Relaxed structures: I4/mcm Nb5Si3(110) on Fm-3m LiI(110)

3 cells of Nb5Si3(110) on 4 of LiI(110), with [1-11] along [1-1-2]; the film is strained by −2.8% and −3.5% in the plane and +2.1% along its normal. The learned potential PET-MAD placed the film on the substrate, for up to three pairs of terminations. DFT then relaxed up to 6 Å on each side of the interface, with the rest of the substrate held and the rest of the film rigid, and the same atoms of each slab alone.

The interface (36 I, 36 Li, 60 Nb and 36 Si atoms), relaxed in r2SCAN+rVV10:
168
Lattice="4.2215 5.9701 0 -12.6645 5.9701 0 0 0 46.08" pbc="T T F"
I -4.214 2.985 6.991
I 0.007 2.985 6.991
I -8.436 8.955 6.991
I -4.214 8.955 6.991
Li 0.002 0.009 7.419
Li -8.441 5.979 7.419
Li -4.22 5.98 7.419
Li 0.002 5.98 7.419
Li -6.322 2.994 8.916
Li -2.101 2.995 8.916
Li -10.544 8.965 8.916
Li -6.322 8.965 8.916
I -10.551 5.973 9.2
I -6.33 5.973 9.2
I -2.108 5.973 9.2
I 2.113 5.973 9.2
I -4.223 2.979 11.244
I -0.002 2.979 11.244
I -8.445 8.949 11.244
I -4.223 8.949 11.244
Li 0.001 0.003 11.331
Li -8.442 5.973 11.331
Li -4.221 5.973 11.331
Li 0.001 5.973 11.331
Li -6.332 2.985 13.33
Li -2.111 2.985 13.33
Li 2.111 2.985 13.33
I -10.554 5.97 13.33
I -6.332 5.97 13.33
I -2.111 5.97 13.33
I 2.111 5.97 13.33
Li -6.332 8.955 13.33
Li 0 0 15.44
I -4.221 2.985 15.44
I 0 2.985 15.44
Li -8.443 5.97 15.44
Li -4.221 5.97 15.44
Li 0 5.97 15.44
I -8.443 8.955 15.44
I -4.222 8.955 15.44
Li -6.332 2.985 17.551
Li -2.111 2.985 17.551
Li 2.111 2.985 17.551
I -10.554 5.97 17.551
I -6.332 5.97 17.551
I -2.111 5.97 17.551
I 2.111 5.97 17.551
Li -6.332 8.955 17.551
I -8.434 8.953 19.525
I -4.083 2.994 19.676
I -0.036 3.064 19.727
Li -8.487 6.019 19.691
Li -4.192 5.963 19.685
Li 4.166 5.981 19.704
I -4.253 8.91 19.73
Li 0.122 5.953 19.754
Li -6.242 2.991 21.415
I -10.626 6.1 21.491
Li -6.481 9.358 21.531
Li -10.435 8.885 21.622
Li -2.018 2.736 21.769
I -6.207 5.725 21.808
I 2.166 5.881 21.879
I -1.901 6.205 21.895
Li -4.08 6.439 23.535
I -8.217 8.619 23.522
I -3.433 3.257 24.315
I 0.467 2.587 24.432
I -9.273 4.514 24.539
Li 2.938 4.775 24.477
Li -6.94 6.272 24.627
Li -1.085 7.035 24.679
Nb -1.396 1.286 26.313
Nb -1.39 4.287 26.277
Nb -4.198 5.371 26.309
Nb -11.267 6.285 26.279
Nb -4.226 8.193 26.278
Nb -7.093 9.287 26.26
Si 0.699 5.807 26.828
Si -6.313 3.804 26.948
Si -9.122 7.786 27.001
Nb -3.781 2.607 27.397
Nb 0.991 3.025 27.39
Nb -8.854 4.994 27.378
Nb -6.553 6.622 27.45
Nb -1.866 6.957 27.433
Nb -9.377 10.613 27.439
Si 0.03 0.847 28.396
Si -1.394 2.812 28.367
Si -2.805 4.781 28.384
Si -4.206 6.796 28.432
Si -5.608 8.803 28.372
Si -7.002 10.79 28.391
Nb -0.416 5.017 29.329
Nb 1.848 6.582 29.325
Nb -10.25 7.011 29.339
Nb -3.233 8.996 29.346
Nb -5.187 4.596 29.352
Nb -7.982 8.599 29.362
Si 2.114 3.811 29.625
Si -7.734 5.799 29.625
Si -0.681 7.794 29.624
Nb 0.091 2.384 30.486
Nb -2.874 3.251 30.487
Nb -2.708 6.35 30.5
Nb -5.706 7.246 30.497
Nb -5.526 10.338 30.502
Nb -8.513 11.218 30.488
Si -1.634 1.158 31.986
Nb -5.607 2.812 31.987
Si -1.15 4.479 31.986
Nb -7.026 4.816 31.986
Nb 1.428 4.802 31.987
Si -4.449 5.138 31.986
Si -11 6.469 31.986
Nb -8.422 6.792 31.987
Nb 0.01 6.807 31.986
Si -3.964 8.459 31.986
Nb -9.841 8.797 31.986
Si -7.263 9.118 31.986
Nb 0.1 2.385 33.477
Nb -2.886 3.255 33.477
Nb -2.714 6.365 33.477
Nb -5.701 7.236 33.477
Nb -5.529 10.345 33.477
Nb -8.515 11.216 33.477
Si 2.126 3.814 34.376
Si -7.724 5.804 34.376
Si -0.689 7.794 34.376
Nb -5.163 4.631 34.538
Nb -0.436 4.99 34.538
Nb 1.873 6.621 34.538
Nb -10.286 6.98 34.538
Nb -7.977 8.611 34.538
Nb -3.25 8.97 34.538
Si 0.015 0.83 35.622
Si -1.393 2.82 35.622
Si -2.8 4.81 35.622
Si -4.207 6.8 35.622
Si -5.614 8.79 35.622
Si -7.021 10.78 35.622
Nb -3.784 2.621 36.587
Nb 1 3.018 36.588
Nb 3.252 4.611 36.587
Nb -8.85 5.008 36.588
Nb -6.598 6.601 36.587
Nb -1.814 6.998 36.588
Si -6.317 3.815 36.765
Si 0.719 5.805 36.765
Si -9.132 7.795 36.765
Nb -1.49 1.257 37.784
Nb -1.292 4.382 37.783
Nb -4.304 5.237 37.784
Nb -11.142 6.372 37.783
Nb -4.107 8.362 37.783
Nb -7.119 9.217 37.784
Si 0.276 2.507 39.135
Nb -5.627 2.839 39.076
Si -3.063 3.135 39.134
Nb -7.008 4.791 39.078
Nb 1.409 4.83 39.076
Si -2.538 6.487 39.135
Nb -8.441 6.819 39.076
Nb 0.027 6.781 39.078
Si -5.878 7.115 39.134
Nb -9.823 8.771 39.078
Si -5.353 10.467 39.135
Si -8.692 11.095 39.134

The strained slab of I4/mcm Nb5Si3(110) alone (60 Nb and 36 Si atoms), relaxed in r2SCAN+rVV10:
96
Lattice="4.2215 5.9701 0 -12.6645 5.9701 0 0 0 25.92" pbc="T T F"
Nb -1.363 1.345 6.55
Nb -1.418 4.288 6.55
Nb -4.178 5.325 6.55
Nb -11.268 6.278 6.55
Nb -4.232 8.268 6.55
Nb -6.992 9.305 6.55
Si -6.316 3.811 7.138
Si 0.72 5.801 7.138
Si -9.13 7.791 7.138
Nb -3.743 2.639 7.607
Nb 0.962 2.993 7.607
Nb -8.888 4.983 7.607
Nb -6.557 6.619 7.607
Nb -1.852 6.973 7.607
Nb -9.371 10.599 7.607
Si 0.016 0.826 8.632
Si -1.39 2.816 8.637
Si -2.798 4.806 8.632
Si -4.205 6.796 8.637
Si -5.612 8.786 8.632
Si -7.019 10.776 8.637
Nb -5.186 4.599 9.553
Nb -0.41 5.014 9.553
Nb 1.85 6.589 9.553
Nb -10.26 7.004 9.553
Nb -8 8.579 9.553
Nb -3.224 8.994 9.553
Si 2.127 3.811 9.829
Si -7.723 5.802 9.829
Si -0.687 7.792 9.829
Nb 0.101 2.377 10.72
Nb -2.882 3.256 10.72
Nb -2.713 6.357 10.72
Nb -5.697 7.236 10.72
Nb -5.528 10.337 10.72
Nb -8.511 11.216 10.72
Si -1.633 1.155 12.204
Nb -5.606 2.809 12.205
Si -1.148 4.476 12.204
Nb -7.025 4.814 12.204
Nb 1.43 4.799 12.205
Si -4.447 5.135 12.204
Si -10.999 6.466 12.204
Nb -8.421 6.789 12.205
Nb 0.011 6.804 12.204
Si -3.963 8.456 12.204
Nb -9.839 8.794 12.204
Si -7.262 9.115 12.204
Nb 0.101 2.382 13.695
Nb -2.885 3.253 13.695
Nb -2.713 6.362 13.695
Nb -5.7 7.233 13.695
Nb -5.527 10.343 13.695
Nb -8.514 11.213 13.695
Si 2.127 3.812 14.594
Si -7.723 5.802 14.594
Si -0.688 7.792 14.594
Nb -5.162 4.628 14.756
Nb -0.435 4.988 14.756
Nb 1.874 6.618 14.756
Nb -10.285 6.978 14.756
Nb -7.976 8.608 14.756
Nb -3.249 8.968 14.756
Si 0.016 0.828 15.84
Si -1.392 2.818 15.84
Si -2.799 4.808 15.84
Si -4.206 6.798 15.84
Si -5.613 8.788 15.84
Si -7.02 10.778 15.84
Nb -3.783 2.618 16.805
Nb 1.002 3.016 16.806
Nb 3.253 4.608 16.805
Nb -8.849 5.006 16.806
Nb -6.597 6.598 16.805
Nb -1.813 6.996 16.806
Si -6.316 3.812 16.983
Si 0.72 5.802 16.983
Si -9.13 7.792 16.983
Nb -1.489 1.255 18.002
Nb -1.291 4.379 18.001
Nb -4.303 5.235 18.002
Nb -11.141 6.369 18.001
Nb -4.105 8.359 18.001
Nb -7.118 9.215 18.002
Nb -5.626 2.837 19.295
Nb -7.007 4.789 19.297
Nb 1.41 4.827 19.295
Nb -8.44 6.817 19.295
Nb 0.029 6.779 19.297
Nb -9.822 8.769 19.297
Si 0.277 2.504 19.353
Si -3.062 3.132 19.352
Si -2.537 6.484 19.353
Si -5.876 7.112 19.352
Si -5.351 10.464 19.353
Si -8.691 11.093 19.352

The interface (36 I, 36 Li, 60 Nb and 36 Si atoms), relaxed in r2SCAN+rVV10:
168
Lattice="4.2215 5.9701 0 -12.6645 5.9701 0 0 0 46.08" pbc="T T F"
I -4.214 2.985 6.923
I 0.007 2.985 6.923
I -8.436 8.955 6.923
I -4.214 8.955 6.923
Li 0.002 0.009 7.35
Li -8.441 5.979 7.35
Li -4.22 5.98 7.35
Li 0.002 5.98 7.35
Li -6.322 2.994 8.847
Li -2.101 2.995 8.847
Li -10.544 8.965 8.847
Li -6.322 8.965 8.847
I -10.551 5.973 9.132
I -6.33 5.973 9.132
I -2.108 5.973 9.132
I 2.113 5.973 9.132
I -4.223 2.979 11.176
I -0.002 2.979 11.176
I -8.445 8.949 11.176
I -4.223 8.949 11.176
Li 0.001 0.003 11.263
Li -8.442 5.973 11.263
Li -4.221 5.973 11.263
Li 0.001 5.973 11.263
Li -6.332 2.985 13.261
Li -2.111 2.985 13.261
Li 2.111 2.985 13.261
I -10.554 5.97 13.261
I -6.332 5.97 13.261
I -2.111 5.97 13.261
I 2.111 5.97 13.261
Li -6.332 8.955 13.261
Li 0 0 15.372
I -4.221 2.985 15.372
I 0 2.985 15.372
Li -8.443 5.97 15.372
Li -4.221 5.97 15.372
Li 0 5.97 15.372
I -8.443 8.955 15.372
I -4.222 8.955 15.372
Li -6.332 2.985 17.483
Li -2.111 2.985 17.483
Li 2.111 2.985 17.483
I -10.554 5.97 17.483
I -6.332 5.97 17.483
I -2.111 5.97 17.483
I 2.111 5.97 17.483
Li -6.332 8.955 17.483
I 0.021 2.992 19.473
Li 0.011 5.987 19.549
I -4.232 8.951 19.462
I -4.211 2.977 19.607
Li -12.621 5.966 19.603
Li -8.451 5.961 19.628
Li -4.281 5.958 19.596
I -8.447 8.951 19.589
Li -1.952 3.009 21.541
Li -10.616 8.858 21.545
Li -6.261 8.953 21.532
Li -2.253 8.994 21.527
I -6.34 5.929 21.658
I -2.1 5.973 21.722
I 2.139 6.015 21.672
I -10.56 5.951 21.794
I 0.066 3.056 23.474
I -4.264 8.883 23.455
Li 0.09 5.831 23.635
Li -4.316 6.116 23.613
I -8.448 8.946 23.616
I -4.224 2.979 23.705
Li -0.136 0.318 23.871
Li -9.015 5.413 24.501
Nb -7.744 7.908 26.31
Nb -9.175 9.951 26.306
Nb -3.519 1.93 26.358
Nb -4.945 3.981 26.359
Si -0.99 2.267 26.507
Si -7.473 3.637 26.52
Si -0.447 5.605 26.47
Nb -6.361 5.947 26.497
Nb 2.105 5.935 26.504
Si -3.805 6.284 26.462
Si -10.286 7.632 26.549
Si -6.624 10.229 26.535
Nb 0.798 3.521 27.818
Nb -2.226 4.366 27.777
Nb -9.052 5.52 27.759
Nb -12.091 6.362 27.773
Nb -2.026 7.516 27.776
Nb -5.052 8.355 27.824
Si -4.237 2.956 28.693
Si 2.823 4.921 28.748
Si -7.079 6.96 28.746
Nb -1.711 1.743 29.033
Nb -6.761 4.171 29.031
Nb -4.506 5.725 28.996
Nb 0.256 6.161 29.004
Nb -9.572 8.147 29.036
Nb -7.338 9.708 29.028
Si -0.722 3.949 29.944
Si -10.567 5.943 29.944
Si -2.126 5.941 29.943
Si -3.528 7.934 29.946
Si 0.69 1.96 29.952
Si -4.938 9.924 29.951
Nb -3.082 3.761 30.985
Nb 1.632 4.151 30.989
Nb 3.966 5.753 30.996
Nb -8.213 6.13 30.998
Nb -5.883 7.733 30.988
Nb -1.169 8.122 30.986
Si -5.638 4.946 31.244
Si 1.389 6.938 31.245
Si -8.456 8.927 31.251
Nb -0.802 2.398 32.101
Nb -0.633 5.506 32.1
Nb -3.617 6.378 32.101
Nb -10.483 7.496 32.1
Nb -3.447 9.486 32.1
Nb -6.431 10.358 32.101
Nb -3.525 1.954 33.595
Si 0.933 3.621 33.594
Nb -4.944 3.959 33.594
Si -2.366 4.28 33.594
Si -8.918 5.611 33.594
Nb -6.34 5.935 33.595
Nb 2.092 5.949 33.594
Si -12.217 6.27 33.594
Si -1.882 7.601 33.594
Nb -7.758 7.939 33.594
Si -5.181 8.261 33.594
Nb -9.154 9.915 33.595
Nb -0.81 2.394 35.053
Nb -0.623 5.51 35.053
Nb -3.625 6.375 35.053
Nb -10.473 7.5 35.053
Nb -3.438 9.49 35.053
Nb -6.439 10.355 35.053
Si -5.642 4.946 35.94
Si 1.394 6.936 35.94
Si -8.456 8.926 35.94
Nb -3.102 3.758 36.188
Nb 1.671 4.148 36.189
Nb 3.933 5.748 36.188
Nb -8.179 6.138 36.189
Nb -5.917 7.738 36.188
Nb -1.143 8.128 36.189
Si 0.692 1.963 37.14
Si -0.716 3.953 37.141
Si -10.566 5.943 37.141
Si -2.123 5.943 37.14
Si -3.53 7.933 37.141
Si -4.937 9.923 37.14
Nb -1.669 1.784 38.157
Nb -6.796 4.129 38.155
Nb -4.483 5.765 38.157
Nb 0.24 6.119 38.155
Nb -9.611 8.109 38.155
Nb -7.297 9.745 38.157
Si -4.235 2.957 38.613
Si 2.801 4.947 38.613
Si -7.049 6.937 38.613
Nb 0.656 3.428 39.229
Nb -2.091 4.471 39.231
Nb -9.194 5.418 39.229
Nb -11.941 6.461 39.231
Nb -2.158 7.408 39.229
Nb -4.905 8.451 39.231

The strained slab of I4/mcm Nb5Si3(110) alone (60 Nb and 36 Si atoms), relaxed in r2SCAN+rVV10:
96
Lattice="4.2215 5.9701 0 -12.6645 5.9701 0 0 0 25.92" pbc="T T F"
Nb -3.552 1.987 6.589
Si -0.998 2.259 6.588
Si -7.479 3.654 6.587
Nb -4.924 3.924 6.587
Si -0.443 5.644 6.587
Nb 2.111 5.914 6.587
Nb -6.366 5.967 6.589
Si -3.813 6.239 6.588
Si -10.293 7.634 6.587
Nb -7.739 7.904 6.587
Nb -9.18 9.947 6.589
Si -6.627 10.219 6.588
Nb 0.794 3.537 7.881
Nb -2.235 4.366 7.88
Nb -9.057 5.527 7.881
Nb -12.085 6.356 7.88
Nb -2.021 7.517 7.881
Nb -5.049 8.346 7.88
Si -4.239 2.957 8.901
Si 2.797 4.947 8.901
Si -7.053 6.937 8.901
Nb -1.71 1.742 9.131
Nb -6.768 4.171 9.131
Nb -4.524 5.722 9.131
Nb 0.268 6.161 9.131
Nb -9.582 8.151 9.131
Nb -7.338 9.702 9.131
Si 0.686 1.961 10.055
Si -0.721 3.951 10.053
Si -10.571 5.941 10.053
Si -2.128 5.941 10.055
Si -3.535 7.931 10.053
Si -4.942 9.922 10.055
Nb -3.071 3.765 11.114
Nb 1.63 4.138 11.114
Nb 3.964 5.755 11.114
Nb -8.22 6.128 11.114
Nb -5.886 7.745 11.114
Nb -1.184 8.118 11.114
Si -5.646 4.946 11.36
Si 1.39 6.936 11.36
Si -8.46 8.926 11.36
Nb -0.805 2.397 12.217
Nb -0.636 5.505 12.216
Nb -3.62 6.377 12.217
Nb -10.486 7.495 12.216
Nb -3.45 9.485 12.216
Nb -6.434 10.357 12.217
Nb -3.528 1.954 13.711
Si 0.929 3.621 13.71
Nb -4.947 3.959 13.71
Si -2.37 4.28 13.71
Si -8.921 5.611 13.71
Nb -6.343 5.934 13.711
Nb 2.089 5.949 13.71
Si -12.22 6.27 13.71
Si -1.885 7.601 13.71
Nb -7.761 7.939 13.71
Si -5.184 8.26 13.71
Nb -9.157 9.914 13.711
Nb -0.814 2.394 15.169
Nb -0.626 5.51 15.169
Nb -3.628 6.374 15.169
Nb -10.477 7.5 15.169
Nb -3.441 9.49 15.169
Nb -6.442 10.354 15.169
Si -5.645 4.946 16.055
Si 1.391 6.936 16.055
Si -8.459 8.926 16.055
Nb -3.106 3.758 16.304
Nb 1.668 4.148 16.305
Nb 3.93 5.748 16.304
Nb -8.182 6.138 16.305
Nb -5.92 7.738 16.304
Nb -1.147 8.128 16.305
Si 0.688 1.962 17.255
Si -0.719 3.952 17.257
Si -10.569 5.942 17.257
Si -2.126 5.942 17.255
Si -3.534 7.932 17.257
Si -4.94 9.922 17.255
Nb -1.672 1.784 18.272
Nb -6.799 4.129 18.271
Nb -4.486 5.764 18.272
Nb 0.236 6.119 18.271
Nb -9.614 8.109 18.271
Nb -7.301 9.744 18.272
Si -4.238 2.956 18.729
Si 2.798 4.946 18.729
Si -7.053 6.936 18.729
Nb 0.653 3.428 19.345
Nb -2.094 4.471 19.347
Nb -9.197 5.418 19.345
Nb -11.944 6.461 19.347
Nb -2.162 7.408 19.345
Nb -4.908 8.451 19.347

The interface (36 I, 36 Li, 60 Nb and 36 Si atoms), relaxed in r2SCAN+rVV10:
168
Lattice="4.2215 5.9701 0 -12.6645 5.9701 0 0 0 46.08" pbc="T T F"
I -4.214 2.985 6.704
I 0.007 2.985 6.704
I -8.436 8.955 6.704
I -4.214 8.955 6.704
Li 0.002 0.009 7.132
Li -8.441 5.979 7.132
Li -4.22 5.98 7.132
Li 0.002 5.98 7.132
Li -6.322 2.994 8.629
Li -2.101 2.995 8.629
Li -10.544 8.965 8.629
Li -6.322 8.965 8.629
I -10.551 5.973 8.913
I -6.33 5.973 8.913
I -2.108 5.973 8.913
I 2.113 5.973 8.913
Li 0.001 0.003 11.045
I -4.223 2.979 10.958
I -0.002 2.979 10.958
Li -8.442 5.973 11.045
Li -4.221 5.973 11.045
Li 0.001 5.973 11.045
I -8.445 8.949 10.958
I -4.223 8.949 10.958
Li -6.332 2.985 13.043
Li -2.111 2.985 13.043
Li 2.111 2.985 13.043
I -10.554 5.97 13.043
I -6.332 5.97 13.043
I -2.111 5.97 13.043
I 2.111 5.97 13.043
Li -6.332 8.955 13.043
Li 0 0 15.154
I -4.221 2.985 15.154
I 0 2.985 15.154
Li -8.443 5.97 15.154
Li -4.221 5.97 15.154
Li 0 5.97 15.154
I -8.443 8.955 15.154
I -4.222 8.955 15.154
Li -6.332 2.985 17.264
Li -2.111 2.985 17.264
Li 2.111 2.985 17.264
I -10.554 5.97 17.264
I -6.332 5.97 17.264
I -2.111 5.97 17.264
I 2.111 5.97 17.264
Li -6.332 8.955 17.264
I -0.001 2.985 19.22
I -4.224 8.948 19.225
Li -0.015 0.036 19.441
Li 0.018 5.937 19.441
Li -8.446 5.958 19.448
I -8.42 8.933 19.447
I -4.248 3 19.453
Li -4.215 5.965 19.452
Li -2.051 2.898 21.344
Li 2.051 3.072 21.325
Li -2.228 8.928 21.298
Li -6.236 8.979 21.279
I 2.111 5.971 21.392
I -10.526 5.987 21.544
I -2.135 5.95 21.556
I -6.345 5.957 21.64
I 0.011 2.988 23.122
I -4.25 8.94 23.141
Li -8.467 5.73 23.785
Li -0.167 5.768 23.798
Li -12.448 6.196 23.808
Li -4.178 6.166 23.818
I -3.721 2.398 24.445
I -8.914 9.581 24.447
Si -9.768 5.047 26.084
Si -1.397 4.995 26.074
Si -2.859 6.939 26.088
Si -11.232 6.99 26.078
Si 0.018 3.007 26.152
Si -4.199 8.978 26.207
Nb -2.355 2.809 27.141
Nb -0.427 7.192 27.127
Nb -10.274 9.176 27.141
Nb -7.979 10.762 27.123
Nb -7.461 5.191 27.233
Nb -5.165 6.793 27.236
Si -4.942 4.08 27.302
Si 2.129 5.993 27.298
Si -7.684 7.904 27.301
Nb -0.097 1.428 28.22
Nb 0.134 4.586 28.219
Nb -2.883 5.413 28.222
Nb -9.743 6.572 28.22
Nb -2.653 8.536 28.208
Nb -5.751 9.419 28.204
Si 1.645 2.68 29.684
Nb -4.21 3.007 29.713
Si -1.608 3.335 29.684
Si -8.195 4.653 29.706
Nb -5.599 4.996 29.75
Nb 2.833 5.004 29.72
Si -1.154 6.654 29.675
Nb -7.027 6.988 29.75
Nb 1.427 6.981 29.72
Si -4.432 7.333 29.708
Nb -8.417 8.977 29.712
Si -7.251 11.3 29.673
Nb -0.065 1.456 31.215
Nb 0.103 4.558 31.215
Nb -2.876 5.445 31.216
Nb -9.751 6.54 31.216
Nb -2.709 8.533 31.224
Nb -5.696 9.423 31.223
Si -4.905 4.002 32.109
Si 2.13 5.992 32.109
Si -7.72 7.982 32.109
Nb -2.356 2.819 32.287
Nb -7.455 5.185 32.288
Nb -5.171 6.799 32.287
Nb -0.42 7.175 32.288
Nb -10.27 9.165 32.288
Nb -7.985 10.78 32.287
Si 0.018 3.009 33.339
Si -9.832 4.998 33.339
Si -1.389 4.999 33.339
Si -11.239 6.989 33.339
Si -2.796 6.989 33.339
Si -4.203 8.979 33.339
Nb -0.949 0.828 34.391
Nb -6.048 3.193 34.39
Nb -3.763 4.808 34.391
Nb 0.987 5.183 34.39
Nb -8.863 7.173 34.39
Nb -6.578 8.788 34.391
Si -3.497 2.009 34.567
Si -6.311 5.989 34.567
Si -9.126 9.969 34.567
Nb 1.508 2.568 35.462
Nb -1.471 3.447 35.463
Nb -8.343 4.558 35.462
Nb -11.321 5.437 35.463
Nb -1.307 6.548 35.462
Nb -4.285 7.427 35.463
Si -0.235 1.335 36.928
Si 0.275 4.675 36.927
Si -3.05 5.316 36.928
Si -9.575 6.665 36.927
Si -2.539 8.655 36.927
Si -5.864 9.296 36.928
Nb -4.191 2.992 36.955
Nb -5.618 5.008 36.958
Nb 2.845 4.982 36.955
Nb -7.006 6.972 36.955
Nb 1.418 6.998 36.958
Nb -8.432 8.988 36.958
Nb 1.524 2.573 38.374
Nb -1.482 3.439 38.377
Nb -8.326 4.563 38.374
Nb -11.332 5.43 38.377
Nb -1.29 6.553 38.374
Nb -4.297 7.42 38.377
Nb -0.942 0.833 39.377
Si -3.498 2.012 39.431
Nb -6.051 3.192 39.379
Nb -3.756 4.813 39.377
Nb 0.985 5.182 39.379
Si -6.313 5.992 39.431
Nb -8.866 7.172 39.379
Nb -6.571 8.793 39.377
Si -9.127 9.972 39.431

The strained slab of I4/mcm Nb5Si3(110) alone (60 Nb and 36 Si atoms), relaxed in r2SCAN+rVV10:
96
Lattice="4.2215 5.9701 0 -12.6645 5.9701 0 0 0 26.88" pbc="T T F"
Si 0.018 3.008 6.749
Si -9.832 4.998 6.749
Si -2.797 6.988 6.749
Si -1.389 4.998 6.756
Si -11.239 6.988 6.756
Si -4.204 8.978 6.756
Nb -2.351 2.823 7.882
Si -4.907 4.003 7.91
Nb -7.464 5.183 7.882
Si 2.128 5.993 7.91
Nb -5.165 6.803 7.882
Nb -0.429 7.173 7.882
Si -7.722 7.983 7.91
Nb -10.279 9.163 7.882
Nb -7.979 10.783 7.882
Nb -0.099 1.441 8.88
Nb 0.134 4.575 8.88
Nb -2.913 5.421 8.88
Nb -9.716 6.565 8.88
Nb -2.68 8.555 8.88
Nb -5.728 9.401 8.88
Si 1.647 2.671 10.371
Nb -4.21 3.012 10.396
Si -1.611 3.345 10.371
Si -8.204 4.661 10.371
Nb -5.606 4.993 10.396
Nb 2.826 5.002 10.396
Si -1.168 6.651 10.371
Nb -7.024 6.992 10.396
Nb 1.43 6.983 10.396
Si -4.426 7.325 10.371
Nb -8.42 8.973 10.396
Si -7.24 11.305 10.371
Nb -0.065 1.463 11.896
Nb 0.1 4.554 11.896
Nb -2.879 5.443 11.896
Nb -9.751 6.544 11.896
Nb -2.715 8.534 11.896
Nb -5.694 9.423 11.896
Si -4.907 4.002 12.783
Si 2.129 5.992 12.783
Si -7.721 7.982 12.783
Nb -2.358 2.82 12.961
Nb -7.457 5.186 12.961
Nb -5.172 6.8 12.961
Nb -0.421 7.176 12.961
Nb -10.271 9.166 12.961
Nb -7.987 10.78 12.961
Si 0.017 3.009 14.012
Si -9.834 4.999 14.012
Si -1.39 5 14.012
Si -11.241 6.99 14.012
Si -2.798 6.989 14.012
Si -4.205 8.98 14.012
Nb -0.95 0.829 15.065
Nb -6.05 3.194 15.064
Nb -3.765 4.809 15.065
Nb 0.986 5.184 15.064
Nb -8.864 7.174 15.064
Nb -6.579 8.789 15.065
Si -3.498 2.01 15.24
Si -6.313 5.99 15.24
Si -9.127 9.97 15.24
Nb 1.506 2.568 16.136
Nb -1.472 3.447 16.136
Nb -8.344 4.558 16.136
Nb -11.323 5.437 16.136
Nb -1.308 6.548 16.136
Nb -4.287 7.428 16.136
Si -0.237 1.336 17.601
Nb -4.193 2.993 17.629
Si 0.274 4.676 17.6
Nb -5.619 5.009 17.631
Nb 2.843 4.983 17.629
Si -3.051 5.316 17.601
Si -9.576 6.666 17.6
Nb -7.007 6.973 17.629
Nb 1.417 6.999 17.631
Si -2.541 8.656 17.6
Nb -8.434 8.989 17.631
Si -5.865 9.296 17.601
Nb 1.523 2.574 19.048
Nb -8.327 4.564 19.048
Nb -1.291 6.554 19.048
Nb -1.484 3.44 19.051
Nb -11.334 5.43 19.051
Nb -4.298 7.42 19.051
Nb -0.943 0.834 20.05
Si -3.5 2.013 20.104
Nb -6.053 3.193 20.053
Nb -3.758 4.814 20.05
Nb 0.983 5.183 20.053
Si -6.314 5.993 20.104
Nb -8.867 7.173 20.053
Nb -6.572 8.794 20.05
Si -9.129 9.973 20.104
